Relaxed structures from a DFT study of interstitial H in amorphous In-Zn oxide (In:Zn = 1:2)

They can include metastable forms and reference structures, such as a clean host or a free molecule. Learned potentials proposed many of the starting structures, and made any amorphous part.

A periodic cell (HIn24O84Zn48, charge +1), relaxed in HSE06:
157
Lattice="12.6061 0 0 0 12.6061 0 0 0 12.6061" pbc="T T T"
O 4.743 4.501 0.007
Zn 4.879 8.243 0.197
O 12.541 8.365 0.26
Zn 4.235 12.45 0.268
In 8.065 9.981 0.416
Zn 1.199 11.817 0.39
O 10.192 10.286 0.516
O 9.541 4.992 0.631
Zn 11.761 6.633 0.563
O 12.515 4.894 0.852
In 11.858 1.504 0.961
Zn 8.024 3.816 0.966
O 4.238 1.728 1.107
O 6.134 9.434 1.086
Zn 2.521 2.663 1.158
Zn 8.695 0.623 1.547
In 8.667 6.762 1.472
O 1.225 1.217 1.644
O 1.828 7.119 1.719
O 7.093 5.44 1.773
O 7.505 2.183 1.852
O 0.733 10.667 1.851
In 5.008 5.024 1.968
O 4.761 7.164 2.009
Zn 11.329 10.96 2.034
O 7.82 11.434 2.006
O 10.618 0.17 2.135
O 10.729 2.77 2.132
Zn 1.413 5.249 2.072
Zn 0.673 8.718 2.053
O 4.128 11.809 2.14
O 10.653 6.75 2.34
Zn 5.877 11.005 2.32
O 2.943 4.168 2.404
In 11.028 4.686 2.535
O 8.231 8.345 2.802
Zn 2.443 11.099 2.773
Zn 4.44 1.038 2.913
Zn 3.137 7.532 3.058
In 6.233 8.164 3.117
Zn 8.73 10.219 3.346
Zn 1.354 1.102 3.591
Zn 10.707 1.503 3.619
O 0.215 4.878 3.646
O 2.938 9.397 3.627
O 10.705 9.957 3.615
O 5.319 3.97 3.726
In 6.926 2.467 3.83
Zn 10.973 8.009 3.768
O 0.364 8.197 3.974
O 5.893 10.011 4.076
O 3.117 1.751 4.23
O 5.782 0.751 4.286
H 5.474 5.996 4.282
O 8.969 1.697 4.437
O 1.419 11.749 4.412
O 2.851 6.214 4.543
O 12.396 1.725 4.566
In 3.325 3.954 4.606
Zn 0.88 6.436 4.66
O 5.686 6.811 4.767
O 10.35 4.49 4.905
Zn 4.18 9.899 5.046
In 1.313 9.707 5.079
O 8.658 10.816 5.195
Zn 6.331 11.674 5.282
In 12.378 3.718 5.432
Zn 9.116 0.134 5.492
O 7.257 3.394 5.674
O 10.566 7.883 5.702
Zn 0.158 0.041 5.777
Zn 9.24 3.171 5.792
In 10.572 10.114 5.788
Zn 9.699 6.073 5.891
In 3.754 0.759 5.959
O 1.786 3.617 6.065
O 4.482 11.445 6.15
In 3.813 6.85 6.292
O 2.88 8.848 6.286
O 10.893 12.49 6.321
O 0.223 5.804 6.381
O 4.367 4.683 6.467
In 6.418 5.154 6.485
O 7.472 0.01 6.622
O 12.524 10.195 6.551
O 7.978 6.471 6.709
O 1.829 0.492 6.842
Zn 11.687 7.149 7.184
Zn 8.136 10.882 7.235
In 7.014 1.873 7.336
O 6.537 9.902 7.327
O 4.872 1.713 7.423
O 11.961 2.754 7.399
Zn 7.026 8.098 7.427
O 9.11 2.427 7.59
O 5.462 6.962 7.607
Zn 1.25 2.174 7.691
Zn 10.62 1.167 7.844
In 1.486 5.033 7.849
O 10.373 5.778 7.827
O 9.898 10.238 7.85
Zn 4.843 10.491 7.944
O 2.685 6.703 8.121
Zn 2.067 8.657 8.147
O 6.556 3.874 8.246
In 4.458 3.591 8.446
Zn 11.025 4.08 8.533
Zn 2.205 12.152 8.506
Zn 8.775 6.376 8.63
O 0.088 8.036 8.594
In 12.011 10.046 8.636
O 2.413 3.432 8.748
O 3.877 9.082 9.081
O 1.429 10.448 9.127
O 8.118 8.155 9.157
O 4.064 11.782 9.205
In 4.469 7.143 9.448
O 1.405 1.03 9.48
O 7.148 1.32 9.496
O 0.022 4.856 9.458
Zn 9.067 9.733 9.584
O 10.77 0.492 9.729
Zn 5.203 0.649 9.693
In 7.857 3.384 9.759
O 4.511 5.149 9.964
O 9.873 3.673 10.141
Zn 12.585 6.765 10.056
O 4.473 2.34 10.314
O 7.983 5.622 10.295
Zn 2.559 2.213 10.4
O 10.909 9.926 10.389
Zn 12.537 0.848 10.554
In 3.087 10.34 10.586
Zn 7.56 7.548 10.897
Zn 7.569 0.138 11.048
Zn 10.15 1.987 10.98
O 8.275 10.882 11.041
Zn 6.075 5.267 11.311
Zn 9.694 5.311 11.313
O 1.611 6.114 11.254
O 11.065 6.699 11.283
O 5.687 7.271 11.26
Zn 3.209 4.924 11.419
In 0.329 4.293 11.489
In 10.335 11.671 11.484
O 11.941 2.464 11.691
O 7.14 3.508 11.739
O 5.773 0.317 11.774
O 2.132 3.32 11.931
O 2.71 11.875 11.897
Zn 10.811 8.711 11.961
O 3.234 8.816 11.976
O 9.153 0.764 12.136
In 5.456 2.42 12.2
O 12.171 12.431 12.189
Zn 1.79 7.656 12.412
O 8.693 8.044 12.388

A periodic cell (HIn24O84Zn48, charge +1), relaxed in r2SCAN:
157
Lattice="12.6061 0 0 0 12.6061 0 0 0 12.6061" pbc="T T T"
O 4.909 4.564 0.065
Zn 4.859 8.26 0.189
Zn 4.228 12.5 0.241
O 12.547 8.375 0.292
In 8.067 9.964 0.434
Zn 1.236 11.848 0.414
O 10.213 10.285 0.52
O 9.329 5.085 0.578
Zn 11.808 6.632 0.589
Zn 8.468 3.422 0.81
In 11.823 1.532 0.933
O 12.47 4.857 0.885
O 6.093 9.484 1.048
O 4.237 1.771 1.111
Zn 2.506 2.67 1.171
Zn 8.71 0.573 1.505
In 8.735 6.868 1.494
O 1.188 1.256 1.633
O 1.828 7.117 1.742
O 7.474 2.134 1.788
O 0.761 10.686 1.857
O 10.462 2.814 1.973
O 4.731 7.191 1.976
Zn 11.36 10.959 2.02
O 7.833 11.49 1.955
O 10.636 0.182 2.122
In 4.906 5.07 2.059
Zn 1.388 5.263 2.094
Zn 0.708 8.743 2.077
O 4.097 11.866 2.103
Zn 5.87 11.108 2.23
O 2.917 4.175 2.413
O 10.678 6.732 2.368
O 7.065 5.902 2.502
In 11.024 4.656 2.616
O 8.232 8.521 2.667
Zn 2.481 11.104 2.795
Zn 4.392 1.075 2.917
Zn 3.145 7.555 3.1
In 6.217 8.242 3.107
H 7.32 5.45 3.317
Zn 8.707 10.315 3.355
Zn 1.306 1.094 3.582
Zn 10.648 1.524 3.573
O 10.719 9.976 3.589
O 5.335 3.873 3.681
O 0.216 4.874 3.679
Zn 11.03 8.046 3.75
O 3 9.421 3.653
In 6.91 2.385 3.813
O 0.403 8.229 4
O 6.049 10.23 3.951
O 3.054 1.768 4.223
O 5.685 0.763 4.349
O 8.939 1.666 4.434
O 1.419 11.803 4.398
O 12.327 1.776 4.497
O 2.83 6.165 4.527
In 3.31 3.93 4.635
Zn 0.874 6.462 4.697
O 10.306 4.451 4.854
O 5.368 7.801 5.021
Zn 4.41 9.659 5.055
In 1.406 9.754 5.115
O 8.718 10.795 5.22
Zn 6.282 11.654 5.3
Zn 9.109 0.114 5.531
In 12.368 3.708 5.47
O 7.246 3.33 5.668
O 10.58 7.874 5.677
Zn 0.147 0.012 5.794
Zn 9.217 3.144 5.82
Zn 9.69 6.076 5.796
In 10.621 10.109 5.771
In 3.727 0.692 5.919
O 1.767 3.593 6.129
O 4.398 11.347 6.113
In 3.813 6.865 6.269
O 10.892 12.562 6.333
O 4.335 4.642 6.445
O 0.175 5.795 6.396
O 7.883 6.481 6.391
O 2.809 8.819 6.357
In 6.385 5.045 6.527
O 12.559 10.308 6.54
Zn 6.699 8.07 6.648
O 7.458 12.543 6.634
O 1.794 0.497 6.849
O 6.47 9.862 7.145
Zn 11.631 7.138 7.212
Zn 8.123 10.743 7.217
In 6.955 1.793 7.342
O 4.809 1.67 7.434
O 11.936 2.786 7.44
O 9.072 2.44 7.637
O 5.517 6.827 7.617
Zn 1.25 2.18 7.728
O 10.221 5.803 7.766
O 9.926 10.237 7.837
Zn 10.63 1.202 7.856
In 1.491 5.046 7.867
Zn 4.81 10.455 7.901
O 6.519 3.803 8.25
O 2.716 6.69 8.154
Zn 2.067 8.635 8.182
Zn 8.604 6.565 8.445
In 4.423 3.543 8.494
Zn 10.996 4.166 8.523
Zn 2.237 12.146 8.489
O 0.066 8.046 8.583
In 12.026 10.087 8.627
O 2.38 3.44 8.832
O 8.056 8.247 9.129
O 3.908 9.072 9.094
O 1.452 10.45 9.137
O 4.094 11.773 9.199
O 12.597 4.929 9.444
In 4.535 7.129 9.435
O 1.453 1.024 9.49
O 7.143 1.288 9.494
Zn 9.089 9.734 9.581
O 10.806 0.5 9.721
In 7.925 3.363 9.689
Zn 5.205 0.631 9.754
O 4.551 5.123 10.001
Zn 12.599 6.819 10.076
O 9.921 3.737 10.158
O 7.932 5.642 10.177
O 4.499 2.332 10.39
O 10.93 9.925 10.393
Zn 2.581 2.183 10.478
Zn 12.59 0.81 10.559
In 3.109 10.36 10.595
Zn 7.532 7.613 10.834
Zn 10.208 2.017 10.914
Zn 7.598 0.141 11.039
O 8.309 10.908 11.049
Zn 9.62 5.432 11.236
Zn 6.171 5.254 11.252
O 1.636 6.12 11.281
O 11.082 6.707 11.317
O 5.692 7.271 11.288
In 0.349 4.322 11.475
Zn 3.286 4.936 11.472
In 10.349 11.678 11.482
O 11.992 2.473 11.66
O 7.285 3.46 11.725
O 5.822 0.321 11.821
O 2.699 11.964 11.856
O 2.174 3.371 11.964
Zn 10.827 8.715 11.964
O 3.203 8.876 12.032
O 9.195 0.84 12.126
O 12.188 12.432 12.197
In 5.57 2.441 12.278
O 8.693 8.036 12.343
Zn 1.801 7.669 12.433

A periodic cell (HIn24O84Zn48, charge +1), relaxed in HSE06:
157
Lattice="12.6061 0 0 0 12.6061 0 0 0 12.6061" pbc="T T T"
O 4.847 4.564 0.042
Zn 4.893 8.258 0.195
Zn 4.203 12.511 0.236
O 12.572 8.357 0.308
In 8.068 10.001 0.38
Zn 1.209 11.798 0.382
O 9.388 5.089 0.543
O 10.214 10.288 0.49
Zn 11.756 6.636 0.572
Zn 8.275 3.6 0.869
O 12.495 4.896 0.88
In 11.854 1.531 0.958
O 4.239 1.787 1.095
O 6.122 9.482 1.081
Zn 2.503 2.681 1.163
Zn 8.739 0.595 1.525
In 8.704 6.832 1.506
O 1.205 1.268 1.652
O 1.891 7.131 1.748
O 7.535 2.156 1.837
O 0.768 10.679 1.861
O 7.872 11.457 1.945
In 4.904 5.019 2.034
O 4.819 7.145 2.022
Zn 11.348 10.958 2.024
O 10.657 0.187 2.133
O 10.596 2.811 2.051
Zn 1.401 5.292 2.104
Zn 0.742 8.734 2.085
O 4.111 11.881 2.097
O 7.18 5.451 2.206
Zn 5.898 11.15 2.23
O 2.917 4.176 2.42
O 10.66 6.719 2.358
In 11.056 4.67 2.614
Zn 2.495 11.102 2.797
Zn 4.394 1.094 2.911
O 8.192 8.335 2.854
Zn 3.195 7.54 3.117
In 6.166 8.337 3.129
H 7.246 5.279 3.151
Zn 8.69 10.229 3.355
Zn 1.321 1.105 3.596
Zn 10.677 1.533 3.597
O 10.697 9.939 3.569
O 5.329 3.873 3.686
O 0.226 4.894 3.686
Zn 11.032 8.018 3.749
O 3.011 9.417 3.652
In 6.932 2.396 3.826
O 0.407 8.223 4.001
O 6.041 10.279 3.959
O 3.075 1.768 4.245
O 5.716 0.778 4.307
O 1.427 11.789 4.404
O 8.96 1.658 4.454
O 12.358 1.767 4.543
O 2.845 6.166 4.542
In 3.323 3.936 4.638
Zn 0.891 6.463 4.717
O 10.329 4.454 4.875
O 5.342 7.84 5.028
Zn 4.387 9.692 5.081
In 1.396 9.751 5.101
O 8.738 10.787 5.211
Zn 6.273 11.71 5.299
Zn 9.134 0.104 5.544
In 12.378 3.719 5.468
O 7.253 3.335 5.671
O 10.583 7.86 5.675
Zn 0.148 0.024 5.794
Zn 9.227 3.138 5.814
Zn 9.68 6.072 5.811
In 10.614 10.071 5.759
In 3.717 0.703 5.939
O 1.774 3.617 6.113
O 4.41 11.376 6.125
In 3.811 6.872 6.273
O 2.79 8.822 6.346
O 4.352 4.646 6.44
O 0.182 5.796 6.41
O 7.87 6.47 6.41
O 10.904 12.563 6.367
In 6.39 5.036 6.535
O 12.541 10.273 6.521
Zn 6.679 8.066 6.638
O 7.469 12.553 6.635
O 1.803 0.498 6.861
Zn 11.627 7.129 7.218
O 6.477 9.849 7.178
Zn 8.123 10.739 7.186
In 6.978 1.799 7.349
O 4.833 1.681 7.412
O 11.939 2.81 7.436
O 9.068 2.446 7.636
O 5.503 6.825 7.609
Zn 1.238 2.185 7.713
O 10.217 5.812 7.781
O 9.931 10.217 7.822
Zn 10.624 1.216 7.869
In 1.481 5.049 7.871
Zn 4.824 10.461 7.916
O 2.71 6.685 8.135
Zn 2.058 8.633 8.171
O 6.517 3.805 8.252
In 4.422 3.548 8.464
Zn 10.989 4.172 8.532
Zn 8.592 6.571 8.452
Zn 2.22 12.152 8.516
O 0.061 8.044 8.588
In 12.026 10.074 8.604
O 2.385 3.446 8.794
O 3.894 9.061 9.091
O 1.44 10.446 9.137
O 8.079 8.248 9.17
O 4.085 11.763 9.205
In 4.53 7.129 9.417
O 1.424 1.035 9.49
O 7.139 1.312 9.5
O 12.598 4.92 9.468
Zn 9.109 9.741 9.575
O 10.786 0.533 9.744
Zn 5.203 0.629 9.737
In 7.903 3.382 9.704
O 4.525 5.129 9.971
Zn 12.592 6.814 10.084
O 9.893 3.733 10.159
O 7.922 5.641 10.178
O 4.472 2.33 10.342
Zn 2.556 2.215 10.44
O 10.948 9.973 10.377
Zn 12.562 0.848 10.566
In 3.105 10.337 10.586
Zn 7.532 7.602 10.855
Zn 10.192 2.038 10.966
O 8.305 10.924 11.036
Zn 7.589 0.168 11.052
Zn 6.126 5.264 11.235
Zn 9.625 5.442 11.221
O 1.62 6.131 11.28
O 11.053 6.772 11.302
O 5.675 7.269 11.268
Zn 3.256 4.952 11.444
In 0.346 4.325 11.495
In 10.346 11.705 11.472
O 11.979 2.49 11.694
O 7.208 3.491 11.723
O 5.795 0.339 11.801
O 2.16 3.371 11.946
O 2.695 11.913 11.858
Zn 10.898 8.769 11.951
O 3.234 8.868 12.029
O 9.183 0.822 12.133
In 5.497 2.454 12.211
O 12.181 12.447 12.201
Zn 1.821 7.668 12.441
O 8.614 8.041 12.413

A periodic cell (HIn24O84Zn48, charge +1), relaxed in r2SCAN:
157
Lattice="12.6061 0 0 0 12.6061 0 0 0 12.6061" pbc="T T T"
O 4.8 4.55 0.071
Zn 4.902 8.259 0.247
O 12.551 8.397 0.319
Zn 4.225 12.491 0.254
In 8.072 9.98 0.411
O 10.22 10.281 0.505
Zn 1.246 11.898 0.48
O 9.564 5.047 0.562
Zn 11.739 6.664 0.584
In 11.824 1.529 0.943
Zn 8.122 3.807 0.94
O 12.514 4.923 0.868
O 4.203 1.77 1.066
O 6.119 9.51 1.101
Zn 2.503 2.718 1.176
Zn 8.732 0.64 1.514
In 8.641 6.773 1.5
O 1.216 1.234 1.599
O 7.519 2.178 1.767
O 1.861 7.15 1.768
O 7.178 5.345 1.881
O 0.787 10.719 1.944
O 4.82 7.171 2.049
Zn 11.349 10.95 2.008
O 7.891 11.486 1.956
O 10.643 0.165 2.137
O 10.668 2.768 2.14
In 5.079 5.042 2.072
Zn 1.412 5.287 2.086
Zn 0.711 8.755 2.099
O 4.141 11.875 2.102
Zn 5.943 11.203 2.277
O 2.94 4.202 2.41
O 10.649 6.758 2.356
In 11.02 4.689 2.541
O 8.22 8.378 2.809
Zn 2.573 11.052 2.787
Zn 4.439 1.134 2.878
Zn 3.193 7.513 3.117
In 6.196 8.334 3.156
Zn 8.708 10.257 3.343
Zn 1.294 1.09 3.526
Zn 10.693 1.474 3.631
O 10.709 9.967 3.581
O 5.295 3.817 3.731
O 0.214 4.881 3.663
Zn 11.004 8.032 3.741
O 3.039 9.384 3.685
In 6.969 2.44 3.776
O 0.391 8.247 4.019
O 6.034 10.273 3.989
O 5.834 0.719 4.129
O 3.053 1.77 4.169
O 8.969 1.673 4.458
O 1.715 11.858 4.498
O 12.384 1.671 4.581
In 3.271 3.944 4.592
O 2.826 6.168 4.566
Zn 0.86 6.465 4.679
O 10.324 4.445 4.89
O 5.378 7.806 5.075
Zn 4.431 9.64 5.119
In 1.429 9.744 5.118
O 8.701 10.775 5.213
Zn 6.25 11.762 5.265
In 12.357 3.704 5.441
Zn 9.067 0.09 5.5
In 3.353 0.405 5.718
O 7.236 3.277 5.702
O 10.572 7.874 5.676
Zn 9.228 3.145 5.829
Zn 9.683 6.067 5.794
In 10.606 10.09 5.759
Zn 0.071 0.018 5.862
O 1.754 3.584 6.112
O 4.436 11.342 6.149
H 4.778 2.495 6.345
In 3.815 6.857 6.296
O 0.174 5.803 6.384
O 7.887 6.46 6.436
O 2.816 8.829 6.388
O 10.814 12.56 6.37
O 4.345 4.59 6.457
In 6.395 5.027 6.497
O 12.561 10.389 6.491
Zn 6.704 8.041 6.707
O 7.428 12.529 6.652
O 1.671 0.463 6.95
O 4.728 1.778 7.001
Zn 11.626 7.136 7.201
O 6.465 9.82 7.23
Zn 8.105 10.713 7.188
In 7.017 1.778 7.377
O 11.922 2.789 7.432
O 5.508 6.782 7.648
Zn 1.219 2.204 7.745
O 9.071 2.469 7.668
O 10.234 5.809 7.772
O 9.925 10.204 7.821
Zn 10.608 1.21 7.882
In 1.469 5.055 7.85
Zn 4.827 10.461 7.949
O 6.476 3.751 8.242
O 2.72 6.681 8.168
Zn 2.063 8.628 8.199
Zn 10.987 4.164 8.517
Zn 8.629 6.567 8.465
In 4.407 3.654 8.563
O 0.072 8.065 8.55
In 12.017 10.099 8.605
Zn 2.204 12.16 8.596
O 2.378 3.453 8.815
O 8.055 8.24 9.148
O 3.897 9.082 9.12
O 1.438 10.442 9.167
O 4.087 11.792 9.211
O 12.593 4.935 9.44
O 1.435 1.063 9.53
O 7.104 1.291 9.504
In 4.551 7.155 9.468
Zn 9.087 9.733 9.574
O 10.796 0.515 9.738
In 7.9 3.423 9.712
Zn 5.221 0.554 9.897
O 9.913 3.732 10.149
O 4.529 5.165 10.055
Zn 0.007 6.84 10.057
O 7.959 5.648 10.184
O 4.485 2.308 10.317
O 10.93 9.933 10.378
Zn 2.562 2.233 10.487
Zn 12.565 0.844 10.586
In 3.089 10.33 10.635
Zn 7.573 7.598 10.865
Zn 10.175 2.039 10.963
O 8.302 10.909 11.037
Zn 7.625 0.156 11.057
Zn 9.669 5.422 11.239
O 1.618 6.162 11.268
O 11.092 6.759 11.279
O 5.716 7.29 11.317
Zn 6.135 5.3 11.353
In 0.32 4.347 11.479
Zn 3.236 5.006 11.532
In 10.364 11.679 11.475
O 11.971 2.491 11.678
O 7.192 3.542 11.71
O 5.831 0.337 11.842
O 2.697 11.934 11.879
O 2.144 3.394 11.962
Zn 10.828 8.723 11.96
O 9.204 0.81 12.125
O 3.241 8.843 12.062
In 5.512 2.476 12.248
O 12.2 12.43 12.213
O 8.692 8.035 12.391
Zn 1.788 7.682 12.46

A periodic cell (HIn24O84Zn48, charge +1), relaxed in HSE06:
157
Lattice="12.6061 0 0 0 12.6061 0 0 0 12.6061" pbc="T T T"
O 4.79 4.553 0.068
Zn 4.908 8.271 0.236
Zn 4.213 12.492 0.25
O 12.552 8.388 0.332
In 8.08 9.989 0.402
O 10.224 10.295 0.492
Zn 1.23 11.876 0.456
O 9.555 5.054 0.57
Zn 11.715 6.664 0.579
Zn 8.098 3.817 0.934
O 12.522 4.939 0.867
In 11.846 1.53 0.951
O 4.209 1.775 1.049
O 6.135 9.507 1.098
Zn 2.511 2.723 1.168
Zn 8.743 0.632 1.524
In 8.635 6.772 1.51
O 1.221 1.247 1.608
O 7.571 2.189 1.802
O 1.871 7.159 1.778
O 7.162 5.36 1.855
O 0.794 10.721 1.941
Zn 11.341 10.958 2.017
O 7.908 11.466 1.952
O 10.662 0.181 2.137
O 10.721 2.784 2.144
In 5.081 5.04 2.064
Zn 1.414 5.302 2.102
O 4.827 7.166 2.058
Zn 0.723 8.759 2.108
O 4.147 11.876 2.096
Zn 5.953 11.198 2.284
O 2.936 4.202 2.416
O 10.636 6.747 2.361
In 11.038 4.697 2.533
O 8.205 8.341 2.845
Zn 2.577 11.056 2.795
Zn 4.441 1.137 2.869
Zn 3.203 7.513 3.126
In 6.19 8.334 3.15
Zn 8.7 10.227 3.354
Zn 1.301 1.108 3.534
Zn 10.7 1.498 3.628
O 10.708 9.956 3.582
O 5.294 3.799 3.701
O 0.205 4.897 3.67
Zn 11.009 8.024 3.744
O 3.03 9.387 3.691
In 6.981 2.433 3.78
O 0.396 8.246 4.029
O 6.044 10.262 3.99
O 5.871 0.706 4.072
O 3.071 1.757 4.185
O 8.982 1.662 4.469
O 1.708 11.852 4.511
O 12.392 1.686 4.587
In 3.285 3.94 4.587
O 2.835 6.162 4.573
Zn 0.871 6.463 4.696
O 10.333 4.441 4.911
O 5.365 7.805 5.064
Zn 4.43 9.643 5.11
In 1.427 9.74 5.12
O 8.726 10.772 5.218
Zn 6.237 11.783 5.253
In 12.36 3.714 5.441
Zn 9.09 0.087 5.525
In 3.338 0.398 5.73
O 7.231 3.27 5.697
O 10.572 7.863 5.677
Zn 9.227 3.134 5.824
Zn 9.679 6.061 5.813
In 10.607 10.063 5.761
Zn 0.073 0.026 5.855
O 1.756 3.602 6.089
O 4.434 11.348 6.137
H 4.791 2.487 6.342
In 3.815 6.854 6.29
O 4.366 4.576 6.443
O 0.177 5.801 6.398
O 7.875 6.44 6.447
O 2.806 8.819 6.38
O 10.832 12.566 6.393
In 6.401 5.01 6.502
O 12.55 10.355 6.487
O 7.427 12.531 6.642
Zn 6.681 8.028 6.684
O 1.674 0.461 6.957
O 4.745 1.766 6.986
Zn 11.623 7.129 7.209
O 6.466 9.801 7.247
Zn 8.098 10.704 7.163
In 7.028 1.773 7.378
O 11.928 2.812 7.43
O 5.494 6.77 7.637
Zn 1.216 2.207 7.731
O 9.064 2.463 7.664
In 1.462 5.053 7.849
O 10.23 5.819 7.79
O 9.932 10.196 7.815
Zn 10.608 1.221 7.892
Zn 4.826 10.455 7.948
O 2.722 6.663 8.146
O 6.477 3.745 8.241
Zn 2.06 8.613 8.191
In 4.412 3.665 8.548
Zn 10.987 4.174 8.533
Zn 8.615 6.568 8.478
O 0.07 8.057 8.562
In 12.018 10.081 8.597
Zn 2.19 12.165 8.619
O 2.391 3.457 8.777
O 3.882 9.065 9.118
O 8.079 8.242 9.18
O 1.426 10.439 9.167
O 4.08 11.778 9.21
O 1.421 1.076 9.53
O 7.1 1.294 9.495
O -0.001 4.924 9.459
In 4.556 7.152 9.45
Zn 9.101 9.745 9.577
In 7.883 3.421 9.719
O 10.787 0.536 9.753
Zn 5.213 0.552 9.885
O 4.519 5.169 10.039
Zn 12.602 6.828 10.07
O 9.885 3.729 10.15
O 7.941 5.642 10.196
O 4.476 2.312 10.286
O 10.945 9.968 10.373
Zn 2.555 2.259 10.456
Zn 12.549 0.869 10.588
In 3.079 10.313 10.622
Zn 7.569 7.602 10.881
Zn 10.176 2.05 10.984
O 8.306 10.918 11.043
Zn 7.617 0.166 11.065
Zn 9.656 5.422 11.248
Zn 6.121 5.305 11.347
O 1.61 6.165 11.28
O 11.073 6.776 11.281
O 5.702 7.294 11.295
In 0.328 4.35 11.496
Zn 3.231 5.014 11.52
In 10.361 11.697 11.477
O 11.967 2.508 11.698
O 7.165 3.526 11.704
O 5.814 0.352 11.824
O 2.144 3.398 11.948
O 2.698 11.897 11.877
O 3.241 8.842 12.05
Zn 10.862 8.756 11.952
O 9.197 0.808 12.128
In 5.472 2.484 12.207
O 12.193 12.446 12.212
O 8.668 8.039 12.42
Zn 1.791 7.684 12.472

A periodic cell (HIn24O84Zn48, charge -1), relaxed in r2SCAN:
157
Lattice="12.6061 0 0 0 12.6061 0 0 0 12.6061" pbc="T T T"
O 4.629 4.439 0.11
Zn 4.852 8.277 0.244
O 12.512 8.333 0.307
Zn 4.214 12.476 0.256
In 8.058 9.996 0.366
O 10.209 10.274 0.489
Zn 1.238 11.882 0.453
O 9.535 5.039 0.611
Zn 11.695 6.605 0.607
In 11.837 1.516 0.914
O 12.465 4.869 0.872
O 4.186 1.723 1.125
Zn 8.046 3.844 1.116
O 6.104 9.514 1.066
Zn 2.511 2.706 1.16
O 6.883 5.619 1.197
In 8.6 6.8 1.442
Zn 8.695 0.638 1.469
O 1.216 1.21 1.615
O 7.308 2.053 1.613
O 1.825 7.105 1.762
O 0.762 10.666 1.864
O 7.872 11.466 1.935
In 4.927 5.112 2.039
Zn 11.342 10.94 1.998
O 10.62 0.147 2.09
O 10.691 2.738 2.109
Zn 1.341 5.24 2.101
O 4.728 7.243 2.07
Zn 0.672 8.721 2.072
O 4.114 11.858 2.13
Zn 5.918 11.182 2.215
O 10.591 6.761 2.365
O 2.881 4.169 2.458
In 10.881 4.667 2.6
O 8.163 8.346 2.811
Zn 2.493 11.083 2.802
Zn 4.47 1.092 2.93
H 8.257 4.101 2.99
Zn 3.107 7.557 3.14
In 6.141 8.368 3.161
Zn 8.688 10.239 3.335
Zn 1.368 1.088 3.562
Zn 10.726 1.443 3.597
O 10.688 9.95 3.565
In 7.033 2.601 3.7
O 5.341 4.036 3.742
O 0.141 4.913 3.659
O 3.028 9.427 3.699
Zn 10.991 8.019 3.756
O 0.387 8.24 4.005
O 6.038 10.333 3.967
O 3.102 1.762 4.244
O 5.807 0.91 4.294
O 8.975 1.631 4.373
O 1.432 11.784 4.4
O 12.406 1.72 4.542
In 3.322 3.959 4.631
O 2.807 6.197 4.574
Zn 0.84 6.457 4.685
O 10.354 4.453 4.906
O 5.362 7.875 5.082
In 1.409 9.745 5.128
Zn 4.419 9.722 5.128
O 8.702 10.783 5.198
Zn 6.285 11.819 5.238
In 12.376 3.705 5.44
Zn 9.083 0.115 5.498
Zn 9.235 3.119 5.74
O 7.256 3.292 5.7
O 10.569 7.878 5.686
Zn 0.173 0.033 5.771
Zn 9.671 6.064 5.795
In 10.622 10.134 5.755
In 3.748 0.759 5.98
O 1.773 3.592 6.111
O 4.455 11.423 6.136
In 3.815 6.888 6.299
O 10.9 12.491 6.268
O 0.19 5.796 6.401
O 7.88 6.472 6.417
O 2.827 8.867 6.404
O 4.329 4.644 6.467
In 6.384 5.028 6.457
O 12.559 10.265 6.552
Zn 6.721 8.054 6.733
O 7.46 12.551 6.652
O 1.813 0.482 6.867
Zn 11.627 7.123 7.201
O 6.463 9.835 7.23
Zn 8.097 10.74 7.174
In 7.037 1.832 7.378
O 11.963 2.75 7.423
O 4.856 1.67 7.513
O 9.153 2.361 7.52
O 5.508 6.807 7.635
Zn 1.253 2.171 7.731
Zn 10.657 1.143 7.808
O 10.236 5.782 7.758
O 9.91 10.233 7.821
In 1.486 5.029 7.868
Zn 4.821 10.467 7.937
O 6.543 3.845 8.236
O 2.704 6.684 8.163
Zn 2.068 8.618 8.215
In 4.454 3.583 8.539
Zn 10.95 4.101 8.488
Zn 8.638 6.532 8.474
Zn 2.225 12.121 8.511
O 0.062 8.027 8.579
In 12.013 10.061 8.622
O 2.396 3.425 8.818
O 8.036 8.221 9.118
O 3.917 9.045 9.137
O 1.443 10.426 9.16
O 4.083 11.762 9.221
O 12.565 4.881 9.426
O 1.449 1.009 9.493
O 7.151 1.374 9.543
In 4.562 7.093 9.473
Zn 9.061 9.718 9.546
O 10.816 0.454 9.681
Zn 5.193 0.661 9.72
In 7.768 3.519 9.84
O 4.536 5.123 10.043
O 9.84 3.682 10.103
Zn 12.596 6.784 10.058
O 8.021 5.686 10.22
O 4.496 2.327 10.424
O 10.91 9.889 10.376
Zn 12.565 0.838 10.545
Zn 2.585 2.168 10.474
In 3.103 10.326 10.624
Zn 7.547 7.563 10.84
Zn 10.127 1.98 10.871
Zn 7.582 0.142 11.026
O 8.288 10.9 10.997
Zn 9.674 5.347 11.274
O 1.595 6.112 11.253
O 11.084 6.69 11.287
O 5.688 7.3 11.338
Zn 3.207 4.888 11.426
In 0.276 4.313 11.479
In 10.364 11.656 11.452
O 11.912 2.457 11.628
O 5.801 0.279 11.807
O 7.158 3.598 11.818
Zn 6.141 5.394 11.806
O 2.071 3.317 11.944
O 2.694 11.925 11.873
Zn 10.797 8.679 11.955
O 9.194 0.769 12.082
O 3.18 8.849 12.081
O 12.203 12.419 12.174
O 8.703 8.068 12.34
In 5.577 2.391 12.351
Zn 1.765 7.623 12.448
